RbCuMnTeS (C2221)

RbCuMnTeS was derived from RbCuMnTe2 (I-4m2; itself a constructed crystal) by replacing 50% of the Te by S in an ordered pattern.

HSE06: hybrid DFT (VASP), gave the structure
r2SCAN: meta-GGA DFT (VASP), relaxed for itself

Computing times, on virtual CPUs of a shared Intel Xeon server
Method | k-points | One run
HSE06 (VASP) | 2×2×2 | not given
r2SCAN (VASP) | 5×5×5 | not given
HLE17 (VASP) | 5×5×5 | not given
HSEsol (VASP) | 3×3×3 | not given
PBEsol+DMFT (w2dynamics) | 6×6×6 | 12 min on 8 CPUs
One run is the wall time to compute the 10-atom cell from scratch, at fixed geometry with those k-points, plus any analysis of its bands, orbitals and charges, which differs between methods. Semilocal runs correct the energies, forces and stresses of HSE06 (VASP) for a coarse k-mesh, and a single run's time leaves them out. DMFT's k-points and times are for primitive cells, which can have fewer atoms, and one run covers its bands and all the iterations of its loop.

Spin-orbit coupling is left out of the properties listed below, though the crystal holds Te. The formation energy's elemental references include antiferromagnetic fcc Mn and the S8 molecule. The HSE06 k-mesh is coarse, which can put its gap about 0.1 eV off. Bulk RbCuMnTeS was computed with parallel spins. At its relaxed geometry under PBEsol, one antiparallel start ends about 260 meV per magnetic atom lower, so the moment, gap and stability given are not the ground state's.

The crystal is orthorhombic (C2221). Its primitive cell in JSON:
{"lattice_angstrom": [[0.0, 5.9299, 0.0], [0.0, 0.0, 6.0793], [7.4086, 0.0, -3.0397]], "species": ["Mn", "Mn", "Cu", "Cu", "Rb", "Rb", "S", "S", "Te", "Te"], "fractional": [[0.75, 0.4791, 0.5], [0.25, 0.0209, 0.5], [0.75, 0.0141, 0.5], [0.25, 0.4859, 0.5], [0.0, 0.0019, 0.0038], [0.5, 0.4981, 0.9962], [0.0, 0.3395, 0.6789], [0.5, 0.1605, 0.3211], [0.5, 0.8607, 0.7213], [0.0, 0.6393, 0.2787]]}

At 0 K, the machine-learned potential PET-OMat-S finds no imaginary vibration in a supercell of 80 atoms. Its HSE06 energy of mixing from RbCuMnTe2 and RbCuMnS2 in the I-4m2 structure is +18 meV/atom.

Method | Band gap (eV) | Formation energy (eV/atom) | Spin moment per atom (μB) | Volume per atom (Å³)
HSE06 | 2.10 | −0.895 | 1.00 | 26.71
r2SCAN | 0.99 | −0.859 | 1.00 | 26.01

In HSE06 the conduction edge is mainly Mn d. PBEsol in the program VASP disagrees on the band gap, giving 0.10 eV. LDA in the program GPAW disagrees on the band gap, giving 0.22 eV. mBJ in the program VASP has no result, as it failed a test of convergence. Dynamical mean-field theory (PBEsol+DMFT in w2dynamics; U = 6 eV and J = 0.76 eV on Mn d; a static U of 3 eV on S p and 2 eV on Te p) describes the paramagnet at 600 K. Such results depend on U and J, and a gap is typically 0.6 eV off. The paramagnet is an insulator, whose gap is set by a wide band with few states. It has a gap of about 1.8 eV and unscreened d moments of up to 4.7 μB.